Relaxed structures: I4mm Pb2ZrTiO6(110) [perovskite (100)] on P213 ZrOS(100)

1 cell of Pb2ZrTiO6(110) on 1 of ZrOS(100), with [1-1-1] along [010]; the film is strained by +0.4% and −2.6% in the plane and +1.0% along its normal. The learned potential PET-MAD placed the film on the substrate, for up to three pairs of terminations. DFT then relaxed up to 6 Å on each side of the interface, with the rest of the substrate held and the rest of the film rigid, and the same atoms of each slab alone.

The interface (44 O, 10 Pb, 14 S, 5 Ti and 19 Zr atoms), relaxed in r2SCAN+rVV10:
92
Lattice="5.708 0 0 0 5.708 0 0 0 51.84" pbc="T T F"
O 0.837 0.576 6.571
Zr 4.854 1.415 6.739
S 3.427 5.129 6.669
O 3.295 2.33 7.72
S 0.43 3.29 7.676
Zr 1.885 0.961 8.21
Zr 3.895 3.849 8.984
S 5.213 0.503 9.434
O 2.337 5.128 9.509
S 2.393 2.365 10.53
O 5.17 3.416 10.579
Zr 1.05 4.66 11.047
Zr 4.686 1.832 11.836
O 0.54 0.54 12.318
S 3.327 5.235 12.385
S 0.473 3.327 13.331
O 3.394 2.314 13.398
Zr 1.832 1.022 13.88
Zr 3.876 3.876 14.69
S 5.235 0.473 15.239
O 2.314 5.168 15.172
S 2.381 2.381 16.185
O 5.168 3.394 16.252
Zr 1.022 4.686 16.734
Zr 4.686 1.832 17.544
O 0.54 0.54 18.026
S 3.327 5.235 18.093
S 0.473 3.327 19.039
O 3.394 2.314 19.106
Zr 1.832 1.022 19.588
Zr 3.889 3.866 20.413
O 2.293 5.133 20.829
S 5.216 0.467 20.934
S 2.376 2.355 21.912
O 5.165 3.375 22.011
Zr 1.038 4.685 22.416
Zr 4.628 1.811 23.265
O 0.41 0.496 23.714
S 3.23 5.199 23.741
S 0.713 3.311 24.789
O 3.626 2.009 25.079
Zr 1.798 1.003 25.153
O 0.225 0.423 26.608
O 2.725 0.219 26.898
Zr 4.363 1.667 26.966
Ti 1.32 4.364 27.217
O 2.633 3.128 27.39
O 5.518 3.268 27.558
O 1.23 4.824 29.032
O 4.078 1.417 29.09
Pb 1.597 1.556 29.071
Pb 4.205 4.392 29.152
O 2.734 3.035 30.959
O 5.478 3.037 31.012
Ti 4.242 1.581 31.054
Zr 1.351 4.481 31.11
O 5.42 0.181 31.202
O 2.621 0.364 31.18
Pb 1.606 1.598 33.065
O 3.999 1.662 33.061
O 1.149 4.525 33.177
Pb 4.462 4.455 33.172
Zr 4.226 1.629 35.15
O 2.559 3.059 35.146
O 5.481 3.195 35.146
O 5.496 0.103 35.152
O 2.572 0.228 35.152
Ti 1.397 4.495 35.15
O 1.145 4.516 37.121
Pb 4.46 4.452 37.124
Pb 1.608 1.601 37.232
O 4.003 1.671 37.237
O 5.413 0.205 39.206
O 2.627 0.341 39.206
Ti 4.251 1.641 39.21
O 2.642 2.957 39.212
O 5.426 3.082 39.212
Zr 1.372 4.483 39.21
Pb 1.556 1.668 41.151
O 4.016 1.677 41.185
Pb 4.406 4.412 41.209
O 1.127 4.466 41.301
O 2.297 2.755 43.182
O 5.212 3.409 43.212
Zr 4.229 1.59 43.289
Ti 1.389 4.498 43.322
O 0.104 0.355 43.419
O 2.878 5.617 43.369
Pb 1.638 1.86 45.245
O 1.171 4.142 45.163
Pb 4.529 4.328 45.221
O 3.934 2.048 45.274

The strained slab of I4mm Pb2ZrTiO6(110) [perovskite (100)] alone (30 O, 10 Pb, 5 Ti and 5 Zr atoms), relaxed in r2SCAN+rVV10:
50
Lattice="5.708 0 0 0 5.708 0 0 0 32" pbc="T T F"
O 2.639 0.132 6.936
O 5.561 0.093 6.876
O 2.638 3.078 6.947
O 5.562 3.116 6.883
Zr 4.212 1.607 6.961
Ti 1.335 4.465 7.068
Pb 4.27 4.46 8.585
Pb 1.539 1.614 8.918
O 4.072 1.604 8.926
O 1.19 4.466 8.868
O 2.652 0.281 10.926
O 2.624 2.916 10.895
O 5.457 0.224 10.965
Ti 4.235 1.605 10.961
O 5.419 3.041 10.983
Zr 1.343 4.457 10.967
Pb 1.585 1.566 12.908
O 3.978 1.63 12.904
Pb 4.441 4.423 13.016
O 1.127 4.493 13.02
O 5.475 0.071 14.996
O 2.551 0.196 14.995
Zr 4.205 1.597 14.993
O 2.538 3.027 14.989
O 5.46 3.163 14.99
Ti 1.376 4.463 14.994
Pb 4.439 4.42 16.968
O 1.124 4.484 16.964
Pb 1.587 1.569 17.076
O 3.982 1.639 17.08
O 5.392 0.173 19.049
O 2.606 0.309 19.05
Ti 4.23 1.609 19.053
O 2.621 2.925 19.055
O 5.405 3.05 19.055
Zr 1.351 4.451 19.053
Pb 1.535 1.636 20.995
O 3.995 1.645 21.029
O 1.106 4.434 21.145
Pb 4.385 4.38 21.052
O 2.276 2.723 23.026
Zr 4.208 1.558 23.133
O 5.191 3.377 23.056
Ti 1.368 4.466 23.165
O 2.857 5.585 23.213
O 0.083 0.323 23.263
O 1.15 4.11 25.006
Pb 1.617 1.828 25.088
O 3.913 2.016 25.118
Pb 4.508 4.296 25.064

The interface (44 O, 10 Pb, 14 S, 5 Ti and 19 Zr atoms), relaxed in r2SCAN+rVV10:
92
Lattice="5.708 0 0 0 5.708 0 0 0 53.76" pbc="T T F"
S 2.578 2.355 7.302
O 5.412 3.293 7.459
Zr 1.189 4.28 8.144
Zr 4.662 1.896 8.693
O 0.548 0.471 8.964
S 3.433 5.222 9.215
O 3.439 2.306 10.313
S 0.511 3.268 10.303
Zr 1.829 0.99 10.598
Zr 3.849 3.899 11.575
O 2.299 5.192 11.979
S 5.26 0.463 12.053
S 2.381 2.381 13.021
O 5.168 3.394 13.088
Zr 1.022 4.686 13.571
Zr 4.686 1.832 14.38
O 0.54 0.54 14.862
S 3.327 5.235 14.93
O 3.394 2.314 15.943
S 0.473 3.327 15.875
Zr 1.832 1.022 16.425
Zr 3.876 3.876 17.234
O 2.314 5.168 17.716
S 5.235 0.473 17.784
S 2.381 2.381 18.729
O 5.168 3.394 18.797
Zr 1.022 4.686 19.279
Zr 4.686 1.832 20.088
O 0.54 0.54 20.57
S 3.327 5.235 20.638
S 0.459 3.32 21.596
O 3.406 2.332 21.684
Zr 1.841 1.035 22.095
Zr 3.9 3.853 23.035
O 2.273 5.126 23.316
S 5.217 0.443 23.424
S 2.325 2.334 24.469
O 5.214 3.313 24.644
Zr 1.025 4.72 24.89
Zr 4.521 1.672 25.788
S 3.247 5.093 26.118
O 0.387 0.424 26.258
O 4.888 2.362 27.613
O 2.2 2.463 28.134
Zr 0.827 1.028 28.25
Ti 3.459 3.987 28.397
O 4.93 5.14 28.645
O 2.111 5.203 28.814
O 3.65 3.471 30.232
Pb 3.68 1.05 30.334
O 0.469 1.239 30.29
Pb 0.585 3.991 30.29
O 5.006 5.219 32.183
O 1.986 5.274 32.176
Ti 0.648 1.104 32.282
Zr 3.481 3.893 32.292
O 2.005 2.341 32.376
O 4.865 2.257 32.448
O 0.608 0.834 34.254
Pb 0.673 4.148 34.258
Pb 3.523 1.296 34.366
O 3.454 3.691 34.37
Zr 0.641 1.061 36.343
O 2.167 2.331 36.346
O 4.784 2.316 36.34
Ti 3.484 3.939 36.344
O 2.042 5.115 36.345
O 4.919 5.102 36.339
Pb 3.527 1.294 38.318
O 3.462 3.688 38.314
O 0.6 0.837 38.43
Pb 0.669 4.15 38.425
Ti 0.63 1.085 40.404
O 2.065 2.248 40.399
O 4.896 2.261 40.405
Zr 3.496 3.915 40.403
O 1.93 5.17 40.399
O 5.021 5.185 40.405
Pb 0.603 4.099 42.345
O 0.594 0.851 42.379
Pb 3.566 1.24 42.402
O 3.512 3.669 42.495
O 4.569 2.047 44.405
O 5.224 4.84 44.376
Zr 0.68 1.064 44.482
Ti 3.48 3.932 44.515
O 1.916 2.647 44.613
O 2.362 5.421 44.562
Pb 3.65 1.363 46.414
O 3.837 3.714 46.356
Pb 0.411 4.181 46.438
O 0.222 0.769 46.468

The interface (44 O, 10 Pb, 14 S, 5 Ti and 19 Zr atoms), relaxed in r2SCAN+rVV10:
92
Lattice="5.708 0 0 0 5.708 0 0 0 51.84" pbc="T T F"
O 0.837 0.576 6.54
S 3.427 5.129 6.638
Zr 4.854 1.415 6.708
S 0.43 3.29 7.646
O 3.295 2.33 7.689
Zr 1.885 0.961 8.179
Zr 3.895 3.849 8.953
S 5.213 0.503 9.403
O 2.337 5.128 9.478
S 2.393 2.365 10.499
O 5.17 3.416 10.548
Zr 1.05 4.66 11.016
Zr 4.686 1.832 11.805
O 0.54 0.54 12.287
S 3.327 5.235 12.354
S 0.473 3.327 13.3
O 3.394 2.314 13.367
Zr 1.832 1.022 13.849
Zr 3.876 3.876 14.659
O 2.314 5.168 15.141
S 5.235 0.473 15.208
S 2.381 2.381 16.154
O 5.168 3.394 16.221
Zr 1.022 4.686 16.703
Zr 4.686 1.832 17.513
O 0.54 0.54 17.995
S 3.327 5.235 18.062
S 0.473 3.327 19.008
O 3.394 2.314 19.075
Zr 1.832 1.022 19.557
Zr 3.884 3.883 20.365
O 2.314 5.16 20.837
S 5.232 0.478 20.889
S 2.364 2.368 21.889
O 5.17 3.421 21.923
Zr 1.029 4.713 22.414
Zr 4.678 1.861 23.198
O 0.412 0.51 23.716
S 3.254 5.208 23.812
S 0.556 3.353 24.697
Zr 1.935 1.273 24.916
O 3.6 2.286 24.853
O 1.967 0.98 26.916
Pb 4.851 1.83 27.043
Pb 2.301 4.272 27.105
O 4.603 4.089 27.247
O 3.586 2.443 29.036
O 0.583 2.833 28.978
Zr 1.919 1.312 29.104
Ti 4.838 4.257 29.083
O 3.153 5.257 29.173
O 0.307 5.645 29.189
Pb 4.719 1.543 31.097
O 4.702 3.924 31.07
O 1.983 1.183 31.17
Pb 2.008 4.389 31.187
Ti 1.939 1.378 33.147
O 3.375 2.541 33.142
O 0.497 2.554 33.148
Zr 4.805 4.208 33.146
O 0.623 5.478 33.149
O 3.239 5.463 33.143
O 1.918 1.127 35.117
Pb 1.982 4.441 35.121
Pb 4.833 1.589 35.229
O 4.763 3.984 35.233
Zr 1.951 1.354 37.206
O 0.385 2.609 37.203
O 3.477 2.624 37.209
Ti 4.793 4.232 37.207
O 0.52 5.395 37.202
O 3.352 5.408 37.208
Pb 4.836 1.587 39.181
O 4.772 3.981 39.177
O 1.909 1.13 39.293
Pb 1.979 4.443 39.289
Ti 1.941 1.389 41.235
O 0.493 2.556 41.221
O 3.311 2.61 41.23
Zr 4.801 4.195 41.234
O 0.638 5.466 41.291
O 3.26 5.501 41.263
O 1.936 1.206 43.272
O 4.77 4.061 43.327
Pb 1.955 4.406 43.251
Pb 4.805 1.432 43.631
Ti 4.791 4.206 45.129
Zr 1.944 1.362 45.236
O 0.425 2.718 45.3
O 3.449 2.71 45.325
O 0.45 5.505 45.276
O 3.4 5.493 45.277

The strained slab of I4mm Pb2ZrTiO6(110) [perovskite (100)] alone (30 O, 10 Pb, 5 Ti and 5 Zr atoms), relaxed in r2SCAN+rVV10:
50
Lattice="5.708 0 0 0 5.708 0 0 0 32" pbc="T T F"
O 2.325 1.061 6.885
Pb 4.606 1.647 6.941
Pb 2.134 4.476 6.916
O 4.417 4.002 6.997
O 0.632 2.959 8.747
O 0.173 0.026 8.776
Ti 4.776 4.226 8.835
Zr 1.867 1.365 8.866
O 3.677 2.358 8.94
O 3.034 5.152 8.973
O 4.72 3.976 10.85
Pb 4.692 1.529 10.94
O 1.966 1.146 10.967
Pb 1.993 4.386 11.002
Ti 1.934 1.381 12.945
O 3.37 2.544 12.94
O 0.493 2.557 12.946
Zr 4.8 4.211 12.945
O 0.618 5.481 12.947
O 3.234 5.466 12.941
O 1.913 1.13 14.916
Pb 1.977 4.444 14.919
Pb 4.828 1.592 15.027
O 4.758 3.987 15.031
Zr 1.946 1.357 17.005
O 0.38 2.612 17.001
O 3.472 2.627 17.007
Ti 4.788 4.235 17.005
O 0.516 5.398 17
O 3.347 5.411 17.006
Pb 4.831 1.59 18.979
O 4.767 3.984 18.976
O 1.904 1.133 19.091
Pb 1.974 4.446 19.087
Ti 1.936 1.392 21.034
O 0.489 2.559 21.02
O 3.306 2.613 21.029
Zr 4.796 4.198 21.033
O 0.633 5.469 21.09
O 3.255 5.504 21.061
Pb 1.95 4.409 23.049
O 1.931 1.209 23.07
O 4.765 4.064 23.125
Pb 4.8 1.435 23.429
Ti 4.786 4.209 24.927
Zr 1.939 1.365 25.034
O 0.421 2.721 25.099
O 3.444 2.713 25.123
O 0.445 5.508 25.075
O 3.395 5.496 25.076
